Relaxed structures from a DFT study of Cu(iPr-amd) adsorbed on Al-terminated θ-CuAl2(001) precovered with 3.8 CH3 per nm²

They can include metastable forms and reference structures, such as a clean host or a free molecule. Learned potentials proposed many of the starting structures, and made any amorphous part.

A slab (Al80C15Cu31H38N2), relaxed in rev-vdW-DF2 with the first 60 atoms held:
166
Lattice="13.5152 0 0 0 13.5152 0 0 0 25" pbc="T T F"
Al 2.275 0.068 6
Al 5.474 0.428 6
Al 13.447 2.275 6
Al 3.131 2.635 6
Al 7.681 2.771 6
Al 10.88 3.131 6
Al 5.338 4.978 6
Al 8.537 5.338 6
Al 13.087 5.474 6
Al 2.771 5.834 6
Al 10.744 7.681 6
Al 0.428 8.041 6
Al 4.978 8.177 6
Al 8.177 8.537 6
Al 2.635 10.384 6
Al 5.834 10.744 6
Al 10.384 10.88 6
Al 0.068 11.24 6
Al 8.041 13.087 6
Al 11.24 13.447 6
Cu 0 0 7.218
Cu 9.461 1.352 7.218
Cu 5.406 2.703 7.218
Cu 1.352 4.055 7.218
Cu 10.812 5.406 7.218
Cu 6.758 6.758 7.218
Cu 2.703 8.109 7.218
Cu 12.164 9.461 7.218
Cu 8.109 10.812 7.218
Cu 4.055 12.164 7.218
Al 3.987 0.924 8.435
Al 7.186 1.284 8.435
Al 11.736 1.419 8.435
Al 1.419 1.779 8.435
Al 9.393 3.627 8.435
Al 12.591 3.987 8.435
Al 3.627 4.122 8.435
Al 6.826 4.482 8.435
Al 1.284 6.33 8.435
Al 4.482 6.69 8.435
Al 9.033 6.826 8.435
Al 12.232 7.186 8.435
Al 6.69 9.033 8.435
Al 9.889 9.393 8.435
Al 0.924 9.529 8.435
Al 4.122 9.889 8.435
Al 12.096 11.736 8.435
Al 1.779 12.096 8.435
Al 6.33 12.232 8.435
Al 9.529 12.591 8.435
Cu 0 0 9.653
Cu 9.461 1.352 9.653
Cu 5.406 2.703 9.653
Cu 1.352 4.055 9.653
Cu 10.812 5.406 9.653
Cu 6.758 6.758 9.653
Cu 2.703 8.109 9.653
Cu 12.164 9.461 9.653
Cu 8.109 10.812 9.653
Cu 4.055 12.164 9.653
Al 8.495 5.243 10.729
Al 2.864 5.785 10.716
Al 2.302 0.11 10.79
Al 13.098 5.453 10.823
Al 10.664 7.677 10.771
Al 0.462 8.036 10.832
Al 4.989 8.176 10.823
Al 2.651 10.378 10.821
Al 5.843 10.741 10.779
Al 10.382 10.94 10.778
Al 0.117 11.24 10.77
Al 7.951 13.132 10.752
Al 11.26 13.5 10.837
Al 5.402 0.481 10.92
Al 13.425 2.271 10.897
Al 3.178 2.676 10.904
Al 7.629 2.694 10.92
Al 10.914 3.112 10.897
Al 5.403 4.913 10.911
Al 8.09 8.537 10.904
Cu 12.191 9.458 12.016
Cu 9.458 1.363 12.138
Cu 1.364 4.015 12.126
Cu 10.873 5.375 12.134
Cu 6.71 6.736 12.138
Cu 8.075 10.757 12.142
Cu 4.049 12.179 12.125
Cu 13.508 13.502 12.145
Cu 2.711 8.183 12.15
Cu 5.404 2.702 12.289
Al 1.661 1.637 12.98
Al 9.153 3.755 12.971
Al 1.387 6.335 13.015
Al 4.341 6.431 12.958
Al 8.998 6.717 13.042
Al 12.324 7.208 13.037
Al 9.843 9.259 13.045
Al 4.427 9.858 12.971
Al 1.728 11.857 13.022
Al 6.426 12.422 12.975
Al 9.506 12.535 13.002
Al 12.105 11.667 13.116
Al 11.535 0.854 13.476
Al 12.836 4.522 13.48
Al 4.236 0.762 13.573
Al 7.32 1.498 13.561
Al 3.475 3.849 13.592
Al 6.575 4.629 13.584
Al 6.899 8.891 13.553
Al 0.984 9.319 13.696
Cu 12.036 9.408 14.332
H 3.175 8.944 14.98
C 11.636 1.157 15.436
C 4.297 0.407 15.548
C 7.703 1.559 15.529
C 12.729 4.327 15.459
C 7.09 8.814 15.544
C 3.088 3.712 15.557
C 6.491 4.931 15.565
N 1.234 9.003 15.612
H 8.206 0.616 15.802
H 12.675 1.263 15.784
H 11.061 2.032 15.768
H 8.366 2.39 15.812
H 2.651 2.745 15.844
H 13.306 3.474 15.841
H 11.688 4.236 15.806
H 2.357 4.496 15.817
H 5.011 13.126 15.81
H 3.291 0.084 15.867
H 11.202 0.266 15.917
H 13.153 5.248 15.892
H 7.446 5.383 15.883
H 5.679 5.612 15.861
H 2.697 6.724 15.87
H 8.012 8.336 15.903
H 9.94 10.174 15.893
H 6.237 8.25 15.956
C 2.672 8.892 15.969
H 7.05 9.839 15.951
H 4.556 1.308 16.122
H 6.782 1.632 16.124
H 6.368 3.987 16.115
H 10.335 7.582 16.057
H 3.992 3.875 16.164
N 12.504 9.211 16.168
H 2.926 11.03 16.247
H 4.192 7.447 16.501
C 3.094 7.523 16.514
C 0.254 9.019 16.54
C 3.229 10.094 16.74
H 4.33 10.051 16.736
C 10.398 10.264 16.893
H 10.892 11.245 16.953
C 10.738 7.755 17.069
C 11.399 9.136 17.141
H 11.463 6.955 17.282
H 2.765 7.319 17.541
H 9.588 10.227 17.636
H 9.91 7.677 17.79
H 2.903 10.14 17.788
C 0.554 8.826 18.011
H 1.612 8.675 18.207
H 11.788 9.276 18.16
H 0.009 7.953 18.399
H 0.228 9.706 18.584

A slab (Al80C15Cu31H38N2), relaxed in rev-vdW-DF2 with the first 60 atoms held:
166
Lattice="13.5152 0 0 0 13.5152 0 0 0 25" pbc="T T F"
Al 2.275 0.068 6
Al 5.474 0.428 6
Al 13.447 2.275 6
Al 3.131 2.635 6
Al 7.681 2.771 6
Al 10.88 3.131 6
Al 5.338 4.978 6
Al 8.537 5.338 6
Al 13.087 5.474 6
Al 2.771 5.834 6
Al 10.744 7.681 6
Al 0.428 8.041 6
Al 4.978 8.177 6
Al 8.177 8.537 6
Al 2.635 10.384 6
Al 5.834 10.744 6
Al 10.384 10.88 6
Al 0.068 11.24 6
Al 8.041 13.087 6
Al 11.24 13.447 6
Cu 0 0 7.218
Cu 9.461 1.352 7.218
Cu 5.406 2.703 7.218
Cu 1.352 4.055 7.218
Cu 10.812 5.406 7.218
Cu 6.758 6.758 7.218
Cu 2.703 8.109 7.218
Cu 12.164 9.461 7.218
Cu 8.109 10.812 7.218
Cu 4.055 12.164 7.218
Al 3.987 0.924 8.435
Al 7.186 1.284 8.435
Al 11.736 1.419 8.435
Al 1.419 1.779 8.435
Al 9.393 3.627 8.435
Al 12.591 3.987 8.435
Al 3.627 4.122 8.435
Al 6.826 4.482 8.435
Al 1.284 6.33 8.435
Al 4.482 6.69 8.435
Al 9.033 6.826 8.435
Al 12.232 7.186 8.435
Al 6.69 9.033 8.435
Al 9.889 9.393 8.435
Al 0.924 9.529 8.435
Al 4.122 9.889 8.435
Al 12.096 11.736 8.435
Al 1.779 12.096 8.435
Al 6.33 12.232 8.435
Al 9.529 12.591 8.435
Cu 0 0 9.653
Cu 9.461 1.352 9.653
Cu 5.406 2.703 9.653
Cu 1.352 4.055 9.653
Cu 10.812 5.406 9.653
Cu 6.758 6.758 9.653
Cu 2.703 8.109 9.653
Cu 12.164 9.461 9.653
Cu 8.109 10.812 9.653
Cu 4.055 12.164 9.653
Al 8.495 5.257 10.725
Al 2.85 5.794 10.726
Al 2.286 0.103 10.823
Al 13.098 5.45 10.83
Al 10.669 7.679 10.769
Al 0.455 8.034 10.832
Al 4.999 8.193 10.799
Al 2.625 10.377 10.792
Al 5.846 10.769 10.804
Al 10.376 10.932 10.778
Al 0.102 11.238 10.768
Al 11.253 13.504 10.841
Al 5.498 0.424 10.887
Al 13.406 2.28 10.861
Al 3.174 2.693 10.928
Al 7.652 2.699 10.86
Al 10.913 3.113 10.88
Al 5.39 4.936 10.884
Al 8.103 8.551 10.896
Al 7.978 13.1 10.856
Cu 12.194 9.458 12.015
Cu 9.455 1.359 12.148
Cu 1.349 4.027 12.131
Cu 10.884 5.392 12.128
Cu 6.721 6.748 12.123
Cu 2.68 8.157 12.135
Cu 4.056 12.142 12.12
Cu 13.499 13.498 12.142
Cu 5.425 2.726 12.232
Cu 8.061 10.786 12.16
Al 4.325 9.768 12.939
Al 9.21 3.805 12.956
Al 1.387 6.324 13.041
Al 4.348 6.45 12.955
Al 9.022 6.764 13.026
Al 12.33 7.215 13.042
Al 1.709 11.826 13.025
Al 9.58 12.505 12.997
Al 3.925 0.886 13.079
Al 1.463 1.719 13.055
Al 9.851 9.29 13.052
Al 12.144 11.657 13.137
Al 6.15 11.721 13.437
Al 11.551 0.86 13.482
Al 7.391 1.895 13.527
Al 12.821 4.519 13.487
Al 6.886 8.859 13.534
Al 3.494 3.889 13.573
Al 6.599 4.68 13.567
Al 0.985 9.293 13.724
Cu 12.036 9.41 14.334
H 3.155 8.785 15.04
C 11.578 1.172 15.447
C 6.173 12.1 15.389
C 7.537 1.583 15.49
C 3.272 3.568 15.543
C 12.714 4.346 15.471
C 7.09 8.637 15.517
C 6.49 4.947 15.553
N 1.205 8.915 15.636
H 5.688 13.051 15.647
H 8.063 0.646 15.719
H 11.051 2.091 15.738
H 2.209 3.432 15.802
H 11.669 4.35 15.818
H 5.869 5.812 15.828
H 7.73 7.788 15.797
H 7.19 12.102 15.811
H 11.053 0.322 15.914
H 12.6 1.206 15.853
H 8.132 2.414 15.902
H 3.817 2.67 15.874
H 13.208 3.446 15.861
H 7.511 5.132 15.928
H 13.219 5.226 15.901
H 2.493 6.554 15.885
H 9.943 10.24 15.879
H 5.606 11.29 15.873
H 6.564 1.575 16.003
H 6.09 8.458 15.95
C 2.627 8.72 16.014
H 7.497 9.547 15.983
H 6.097 4.06 16.07
H 3.656 4.425 16.116
H 10.242 7.651 16.052
N 12.477 9.195 16.172
H 3.027 10.828 16.347
H 4.062 7.161 16.458
C 2.974 7.314 16.521
C 0.212 8.94 16.552
C 3.215 9.865 16.847
H 4.304 9.733 16.934
C 10.402 10.323 16.879
H 10.93 11.287 16.931
C 10.649 7.807 17.065
C 11.361 9.161 17.137
H 11.342 6.979 17.28
H 2.678 7.117 17.56
H 9.592 10.321 17.623
H 9.815 7.763 17.781
H 2.808 9.926 17.864
C 0.48 8.681 18.02
H 1.518 8.437 18.223
H 11.749 9.294 18.158
H 13.375 7.846 18.377
H 0.22 9.568 18.616

A slab (Al80C15Cu31H38N2), relaxed in rev-vdW-DF2 with the first 60 atoms held:
166
Lattice="13.5152 0 0 0 13.5152 0 0 0 25" pbc="T T F"
Al 2.275 0.068 6
Al 5.474 0.428 6
Al 13.447 2.275 6
Al 3.131 2.635 6
Al 7.681 2.771 6
Al 10.88 3.131 6
Al 5.338 4.978 6
Al 8.537 5.338 6
Al 13.087 5.474 6
Al 2.771 5.834 6
Al 10.744 7.681 6
Al 0.428 8.041 6
Al 4.978 8.177 6
Al 8.177 8.537 6
Al 2.635 10.384 6
Al 5.834 10.744 6
Al 10.384 10.88 6
Al 0.068 11.24 6
Al 8.041 13.087 6
Al 11.24 13.447 6
Cu 0 0 7.218
Cu 9.461 1.352 7.218
Cu 5.406 2.703 7.218
Cu 1.352 4.055 7.218
Cu 10.812 5.406 7.218
Cu 6.758 6.758 7.218
Cu 2.703 8.109 7.218
Cu 12.164 9.461 7.218
Cu 8.109 10.812 7.218
Cu 4.055 12.164 7.218
Al 3.987 0.924 8.435
Al 7.186 1.284 8.435
Al 11.736 1.419 8.435
Al 1.419 1.779 8.435
Al 9.393 3.627 8.435
Al 12.591 3.987 8.435
Al 3.627 4.122 8.435
Al 6.826 4.482 8.435
Al 1.284 6.33 8.435
Al 4.482 6.69 8.435
Al 9.033 6.826 8.435
Al 12.232 7.186 8.435
Al 6.69 9.033 8.435
Al 9.889 9.393 8.435
Al 0.924 9.529 8.435
Al 4.122 9.889 8.435
Al 12.096 11.736 8.435
Al 1.779 12.096 8.435
Al 6.33 12.232 8.435
Al 9.529 12.591 8.435
Cu 0 0 9.653
Cu 9.461 1.352 9.653
Cu 5.406 2.703 9.653
Cu 1.352 4.055 9.653
Cu 10.812 5.406 9.653
Cu 6.758 6.758 9.653
Cu 2.703 8.109 9.653
Cu 12.164 9.461 9.653
Cu 8.109 10.812 9.653
Cu 4.055 12.164 9.653
Al 2.851 5.786 10.726
Al 5.837 10.716 10.739
Al 2.298 0.096 10.804
Al 13.413 2.296 10.79
Al 10.846 3.139 10.836
Al 5.407 4.943 10.85
Al 10.69 7.679 10.788
Al 0.445 8.025 10.827
Al 4.997 8.173 10.795
Al 2.626 10.376 10.819
Al 10.377 10.92 10.782
Al 0.078 11.243 10.795
Al 11.227 13.445 10.836
Al 5.425 0.45 10.892
Al 3.154 2.657 10.874
Al 7.682 2.805 10.864
Al 8.529 5.288 10.869
Al 13.077 5.434 10.888
Al 8.103 8.56 10.915
Al 8.042 13.094 10.867
Cu 12.212 9.472 12.027
Cu 9.468 1.357 12.137
Cu 1.359 4.021 12.119
Cu 2.696 8.172 12.136
Cu 8.116 10.821 12.149
Cu 4.01 12.16 12.12
Cu 0.005 13.464 12.126
Cu 5.359 2.72 12.214
Cu 10.838 5.36 12.183
Cu 6.746 6.746 12.158
Al 4.316 6.505 12.942
Al 4.441 9.819 12.942
Al 7.148 1.203 13.013
Al 1.615 1.647 12.982
Al 11.894 1.566 12.996
Al 1.302 6.33 12.996
Al 9.077 6.885 13.023
Al 1.683 11.814 13.032
Al 6.299 12.203 13.037
Al 12.284 7.204 13.077
Al 9.886 9.409 13.079
Al 11.905 11.77 13.076
Al 9.978 3.413 13.492
Al 12.776 4.182 13.539
Al 6.207 4.681 13.517
Al 9.274 12.693 13.509
Al 4.194 0.767 13.553
Al 3.427 3.875 13.57
Al 6.945 8.946 13.555
Al 0.967 9.254 13.687
Cu 12.049 9.463 14.359
H 3.201 9.083 14.959
C 9.591 3.392 15.443
C 4.466 0.479 15.522
C 3.159 3.668 15.548
C 13.016 4.464 15.512
C 6.56 4.763 15.476
C 7.131 8.816 15.546
C 9.044 12.93 15.489
N 1.265 8.97 15.598
H 8.438 0.302 15.728
H 8.627 2.918 15.674
H 7.501 5.282 15.707
H 2.881 6.795 15.718
H 4.799 12.964 15.729
H 2.367 2.945 15.793
H 0.276 5.207 15.759
H 5.217 1.167 15.942
H 10.382 2.792 15.921
H 9.601 4.395 15.895
H 5.736 5.341 15.922
H 6.343 8.145 15.925
H 8.097 8.421 15.89
C 2.707 8.941 15.945
H 8.556 12.053 15.943
H 13.307 3.505 15.974
H 6.579 3.774 15.956
H 2.865 4.639 15.976
H 12.07 4.785 15.974
H 10.408 7.447 15.983
H 6.982 9.809 16.002
H 9.972 10.046 15.997
H 10.031 13.056 15.963
H 3.518 0.646 16.059
H 4.082 3.346 16.051
N 12.539 9.131 16.183
H 2.818 11.074 16.334
C 3.225 7.578 16.411
H 4.326 7.578 16.398
C 0.292 8.926 16.532
C 3.185 10.136 16.778
H 4.286 10.165 16.77
C 10.822 7.561 17
C 10.421 10.065 17.004
H 11.57 6.768 17.149
H 10.888 11.05 17.143
C 11.448 8.95 17.159
H 2.909 7.29 17.423
H 10.006 7.414 17.724
H 9.609 9.95 17.737
H 2.861 10.104 17.827
C 0.61 8.637 17.984
H 1.674 8.507 18.162
H 11.848 9.026 18.181
H 0.1 7.717 18.306
H 0.258 9.457 18.626

A slab (Al80C15Cu31H38N2), relaxed in rev-vdW-DF2 with the first 60 atoms held:
166
Lattice="13.5152 0 0 0 13.5152 0 0 0 25" pbc="T T F"
Al 2.275 0.068 6
Al 5.474 0.428 6
Al 13.447 2.275 6
Al 3.131 2.635 6
Al 7.681 2.771 6
Al 10.88 3.131 6
Al 5.338 4.978 6
Al 8.537 5.338 6
Al 13.087 5.474 6
Al 2.771 5.834 6
Al 10.744 7.681 6
Al 0.428 8.041 6
Al 4.978 8.177 6
Al 8.177 8.537 6
Al 2.635 10.384 6
Al 5.834 10.744 6
Al 10.384 10.88 6
Al 0.068 11.24 6
Al 8.041 13.087 6
Al 11.24 13.447 6
Cu 0 0 7.218
Cu 9.461 1.352 7.218
Cu 5.406 2.703 7.218
Cu 1.352 4.055 7.218
Cu 10.812 5.406 7.218
Cu 6.758 6.758 7.218
Cu 2.703 8.109 7.218
Cu 12.164 9.461 7.218
Cu 8.109 10.812 7.218
Cu 4.055 12.164 7.218
Al 3.987 0.924 8.435
Al 7.186 1.284 8.435
Al 11.736 1.419 8.435
Al 1.419 1.779 8.435
Al 9.393 3.627 8.435
Al 12.591 3.987 8.435
Al 3.627 4.122 8.435
Al 6.826 4.482 8.435
Al 1.284 6.33 8.435
Al 4.482 6.69 8.435
Al 9.033 6.826 8.435
Al 12.232 7.186 8.435
Al 6.69 9.033 8.435
Al 9.889 9.393 8.435
Al 0.924 9.529 8.435
Al 4.122 9.889 8.435
Al 12.096 11.736 8.435
Al 1.779 12.096 8.435
Al 6.33 12.232 8.435
Al 9.529 12.591 8.435
Cu 0 0 9.653
Cu 9.461 1.352 9.653
Cu 5.406 2.703 9.653
Cu 1.352 4.055 9.653
Cu 10.812 5.406 9.653
Cu 6.758 6.758 9.653
Cu 2.703 8.109 9.653
Cu 12.164 9.461 9.653
Cu 8.109 10.812 9.653
Cu 4.055 12.164 9.653
Al 2.274 0.033 10.832
Al 5.483 0.407 10.77
Al 13.409 2.272 10.756
Al 3.109 2.619 10.796
Al 7.689 2.778 10.817
Al 10.905 3.104 10.761
Al 5.317 5.016 10.828
Al 8.536 5.363 10.835
Al 13.091 5.475 10.822
Al 2.826 5.811 10.821
Al 10.7 7.687 10.838
Al 0.429 8.076 10.844
Al 4.977 8.158 10.824
Al 8.225 8.511 10.829
Al 2.58 10.397 10.85
Al 10.374 10.853 10.835
Al 7.995 13.097 10.759
Al 5.84 10.753 10.871
Al 0.096 11.216 10.857
Al 11.233 13.459 10.871
Cu 5.327 2.749 12.041
Cu 9.46 1.34 12.108
Cu 10.788 5.373 12.105
Cu 2.69 8.091 12.144
Cu 8.092 10.806 12.131
Cu 4.058 12.144 12.133
Cu 13.472 13.494 12.132
Cu 1.401 4.023 12.15
Cu 6.778 6.724 12.152
Cu 12.126 9.435 12.164
Al 7.114 1.032 13.017
Al 1.393 1.705 12.99
Al 12.496 3.704 12.985
Al 1.232 6.27 13.014
Al 12.236 7.08 13.027
Al 6.678 9.034 13.019
Al 4.166 9.871 13.022
Al 12.016 11.772 13.017
Al 9.476 12.631 13.034
Al 4.052 0.858 13.118
Al 9.389 3.542 13.064
Al 6.834 4.398 13.1
Al 4.65 7.154 13.438
Al 1.879 12.42 13.35
Al 8.886 6.262 13.461
Al 0.713 8.946 13.496
Al 10.023 9.96 13.507
Al 6.235 11.98 13.528
Al 11.613 1.204 13.561
Al 3.312 3.491 13.711
Cu 5.557 2.563 14.357
H 1.072 3.879 15.002
C 1.907 12.292 15.343
C 9.192 6.554 15.405
C 4.614 6.794 15.397
C 11.417 0.842 15.528
C 0.745 9.186 15.476
C 9.867 9.822 15.492
C 6.148 11.684 15.509
N 3 3.621 15.624
H 4.457 5.735 15.644
H 10.057 7.202 15.596
H 2.465 11.418 15.706
H 2.422 13.194 15.713
H 10.648 0.09 15.767
H 9.413 5.569 15.845
H 5.587 7.102 15.815
H 8.951 9.311 15.819
H 0.201 10.082 15.803
H 5.92 10.646 15.796
H 0.897 12.272 15.78
H 7.694 1.839 15.902
H 1.78 6.062 15.886
H 8.32 6.978 15.927
H 3.823 7.386 15.884
H 0.246 8.308 15.917
H 1.768 9.234 15.879
H 10.734 9.315 15.943
H 9.837 10.851 15.884
H 5.369 12.336 15.94
H 12.37 0.496 15.962
H 11.137 1.782 16.034
C 1.582 3.895 15.985
H 7.114 11.958 15.966
N 5.15 2.933 16.193
H 7.463 4.357 16.215
H 1.121 1.798 16.308
C 1.298 5.304 16.523
H 0.212 5.485 16.497
C 3.955 3.39 16.558
H 6.625 0.737 16.81
C 0.915 2.77 16.782
H 13.34 2.919 16.779
C 7.178 1.685 16.866
C 6.248 2.853 17.181
C 7.025 4.171 17.208
H 6.379 5.028 17.453
H 7.948 1.597 17.648
H 1.639 5.478 17.553
H 1.24 2.713 17.829
H 7.843 4.129 17.944
C 3.694 3.66 18.023
H 5.826 2.663 18.18
H 2.707 4.077 18.202
H 4.434 4.373 18.413
H 3.785 2.733 18.608

A slab (Al80C7Cu30H21), relaxed in rev-vdW-DF2 with the first 60 atoms held:
138
Lattice="13.5152 0 0 0 13.5152 0 0 0 25" pbc="T T F"
Al 2.275 0.068 6
Al 5.474 0.428 6
Al 13.447 2.275 6
Al 3.131 2.635 6
Al 7.681 2.771 6
Al 10.88 3.131 6
Al 5.338 4.978 6
Al 8.537 5.338 6
Al 13.087 5.474 6
Al 2.771 5.834 6
Al 10.744 7.681 6
Al 0.428 8.041 6
Al 4.978 8.177 6
Al 8.177 8.537 6
Al 2.635 10.384 6
Al 5.834 10.744 6
Al 10.384 10.88 6
Al 0.068 11.24 6
Al 8.041 13.087 6
Al 11.24 13.447 6
Cu 0 0 7.218
Cu 9.461 1.352 7.218
Cu 5.406 2.703 7.218
Cu 1.352 4.055 7.218
Cu 10.812 5.406 7.218
Cu 6.758 6.758 7.218
Cu 2.703 8.109 7.218
Cu 12.164 9.461 7.218
Cu 8.109 10.812 7.218
Cu 4.055 12.164 7.218
Al 3.987 0.924 8.435
Al 7.186 1.284 8.435
Al 11.736 1.419 8.435
Al 1.419 1.779 8.435
Al 9.393 3.627 8.435
Al 12.591 3.987 8.435
Al 3.627 4.122 8.435
Al 6.826 4.482 8.435
Al 1.284 6.33 8.435
Al 4.482 6.69 8.435
Al 9.033 6.826 8.435
Al 12.232 7.186 8.435
Al 6.69 9.033 8.435
Al 9.889 9.393 8.435
Al 0.924 9.529 8.435
Al 4.122 9.889 8.435
Al 12.096 11.736 8.435
Al 1.779 12.096 8.435
Al 6.33 12.232 8.435
Al 9.529 12.591 8.435
Cu 0 0 9.653
Cu 9.461 1.352 9.653
Cu 5.406 2.703 9.653
Cu 1.352 4.055 9.653
Cu 10.812 5.406 9.653
Cu 6.758 6.758 9.653
Cu 2.703 8.109 9.653
Cu 12.164 9.461 9.653
Cu 8.109 10.812 9.653
Cu 4.055 12.164 9.653
Al 8.499 5.266 10.733
Al 2.847 5.793 10.737
Al 2.299 0.137 10.77
Al 13.092 5.427 10.833
Al 10.672 7.687 10.772
Al 0.427 7.995 10.797
Al 5.009 8.191 10.791
Al 2.648 10.398 10.819
Al 5.85 10.767 10.816
Al 10.379 10.92 10.79
Al 0.107 11.243 10.788
Al 7.984 13.095 10.838
Al 11.231 13.502 10.837
Al 5.509 0.427 10.88
Al 13.395 2.298 10.851
Al 3.175 2.713 10.934
Al 7.649 2.704 10.857
Al 10.896 3.113 10.883
Al 5.393 4.943 10.892
Al 8.11 8.543 10.895
Cu 13.463 0.027 12.128
Cu 9.433 1.361 12.148
Cu 1.345 4.04 12.133
Cu 10.874 5.383 12.124
Cu 6.733 6.746 12.13
Cu 2.711 8.129 12.097
Cu 12.186 9.459 12.102
Cu 4.1 12.142 12.116
Cu 5.417 2.729 12.229
Cu 8.061 10.771 12.164
Al 1.462 1.726 13.036
Al 9.197 3.805 12.964
Al 4.356 6.472 12.978
Al 9.046 6.788 13.037
Al 12.329 7.224 13.022
Al 9.904 9.287 13.047
Al 4.325 9.732 12.972
Al 12.051 11.69 13.043
Al 9.523 12.518 13.018
Al 3.926 0.885 13.069
Al 1.376 6.35 13.056
Al 0.985 9.659 13.054
Al 1.808 12.165 13.095
Al 11.512 0.87 13.491
Al 7.375 1.895 13.527
Al 12.813 4.531 13.489
Al 6.155 11.672 13.474
Al 3.485 3.907 13.568
Al 6.589 4.677 13.577
Al 6.917 8.844 13.553
C 6.085 12.042 15.427
C 11.533 1.158 15.457
C 7.48 1.544 15.483
C 3.239 3.596 15.532
C 12.726 4.281 15.458
C 7.182 8.665 15.53
C 6.45 4.954 15.556
H 7.975 0.59 15.71
H 5.612 13.007 15.654
H 11.018 2.081 15.754
H 2.207 3.294 15.767
H 13.198 3.352 15.803
H 11.688 4.3 15.824
H 5.814 5.811 15.824
H 7.724 7.749 15.804
H 10.994 0.311 15.911
H 12.551 1.173 15.872
H 8.086 2.351 15.922
H 3.916 2.816 15.915
H 7.463 5.149 15.945
H 13.264 5.125 15.916
H 7.739 9.526 15.933
H 5.466 11.249 15.877
H 7.072 12.016 15.91
H 6.497 1.551 15.976
H 6.198 8.639 16.028
H 6.061 4.064 16.071
H 3.454 4.527 16.081
